Relaxed structures: Pd6TeSe7

In Pd6TeSe7, every Pd atom was replaced by Ni or Pt. Each began in the structure of Pd6TeSe7, and the atoms and the lattice relaxed within its symmetry.

Pd6TeSe7 (Cm), relaxed in r2SCAN+rVV10:
{"group": "Cm", "cell": {"a": 22.535, "b": 3.797, "c": 6.546, "beta": 95.77}, "sites": [["Pd", "2a", 0.2171, 0, 0.0705], ["Pd", "2a", 0.2176, 0.5, 0.5723], ["Pd", "2a", 0.2846, 0, 0.4289], ["Pd", "2a", 0.2849, 0.5, 0.93], ["Pd", "2a", 0.4972, 0, 0.5045], ["Pd", "2a", 0.4981, 0.5, 0.994], ["Se", "2a", 0.0548, 0.5, 0.8518], ["Se", "2a", 0.167, 0, 0.7189], ["Se", "2a", 0.1672, 0.5, 0.2201], ["Se", "2a", 0.3343, 0, 0.7811], ["Se", "2a", 0.3348, 0.5, 0.2817], ["Se", "2a", 0.4377, 0.5, 0.6427], ["Se", "2a", 0.4427, 0, 0.1465], ["Te", "2a", 0.0619, 0, 0.3571]]}

Ni6TeSe7 (Cm), relaxed in rVV10:
{"group": "Cm", "cell": {"a": 22.848, "b": 3.651, "c": 6.299, "beta": 94.96}, "sites": [["Ni", "2a", 0.2212, 0, 0.072], ["Ni", "2a", 0.2214, 0.5, 0.5743], ["Ni", "2a", 0.2814, 0, 0.426], ["Ni", "2a", 0.2817, 0.5, 0.927], ["Ni", "2a", 0.496, 0, 0.5068], ["Ni", "2a", 0.4971, 0.5, 0.9931], ["Se", "2a", 0.0513, 0.5, 0.8493], ["Se", "2a", 0.1753, 0, 0.7243], ["Se", "2a", 0.1761, 0.5, 0.2246], ["Se", "2a", 0.3272, 0, 0.7748], ["Se", "2a", 0.3275, 0.5, 0.2754], ["Se", "2a", 0.4403, 0.5, 0.6466], ["Se", "2a", 0.4446, 0, 0.151], ["Te", "2a", 0.0589, 0, 0.3546]]}

Pt6TeSe7 (Cm), relaxed in rVV10:
{"group": "Cm", "cell": {"a": 23.675, "b": 3.856, "c": 6.671, "beta": 95.36}, "sites": [["Pt", "2a", 0.0021, 0, 0.0046], ["Pt", "2a", 0.0028, 0.5, 0.4966], ["Pt", "2a", 0.2145, 0, 0.0713], ["Pt", "2a", 0.2148, 0.5, 0.5717], ["Pt", "2a", 0.283, 0, 0.4273], ["Pt", "2a", 0.283, 0.5, 0.9284], ["Se", "2a", 0.0568, 0.5, 0.8518], ["Se", "2a", 0.0608, 0, 0.3541], ["Se", "2a", 0.1658, 0, 0.7216], ["Se", "2a", 0.1659, 0.5, 0.2219], ["Se", "2a", 0.3316, 0, 0.778], ["Se", "2a", 0.332, 0.5, 0.2773], ["Se", "2a", 0.447, 0, 0.1502], ["Te", "2a", 0.4399, 0.5, 0.6454]]}

Ni6TeSe7 (Cm), held on the lattice of Pd6TeSe7, relaxed in r2SCAN+rVV10:
{"group": "Cm", "cell": {"a": 22.546, "b": 3.796, "c": 6.545, "beta": 95.76}, "sites": [["Ni", "2a", 0.225, 0.5, 0.3166], ["Ni", "2a", 0.2263, 0, 0.8158], ["Ni", "2a", 0.2815, 0, 0.1754], ["Ni", "2a", 0.282, 0.5, 0.6734], ["Ni", "2a", 0.4923, 0, 0.8449], ["Ni", "2a", 0.4938, 0.5, 0.3322], ["Se", "2a", 0.0443, 0.5, 0.1867], ["Se", "2a", 0.186, 0, 0.4669], ["Se", "2a", 0.1866, 0.5, 0.9668], ["Se", "2a", 0.3223, 0.5, 0.0221], ["Se", "2a", 0.3229, 0, 0.5234], ["Se", "2a", 0.4405, 0.5, 0.9892], ["Se", "2a", 0.4441, 0, 0.4931], ["Te", "2a", 0.0523, 0, 0.6934]]}

Ni6TeSe7 (Cm), held on the lattice of Pd6TeSe7, relaxed in rVV10:
{"group": "Cm", "cell": {"a": 23.036, "b": 3.872, "c": 6.677, "beta": 95.77}, "sites": [["Ni", "2a", 0.2228, 0.5, 0.3255], ["Ni", "2a", 0.2243, 0, 0.8256], ["Ni", "2a", 0.2816, 0, 0.1766], ["Ni", "2a", 0.2823, 0.5, 0.6747], ["Ni", "2a", 0.4936, 0, 0.838], ["Ni", "2a", 0.495, 0.5, 0.3256], ["Se", "2a", 0.0452, 0.5, 0.179], ["Se", "2a", 0.1842, 0, 0.4794], ["Se", "2a", 0.1847, 0.5, 0.9791], ["Se", "2a", 0.3223, 0.5, 0.0202], ["Se", "2a", 0.323, 0, 0.5213], ["Se", "2a", 0.4422, 0.5, 0.9832], ["Se", "2a", 0.4454, 0, 0.4873], ["Te", "2a", 0.0536, 0, 0.6846]]}
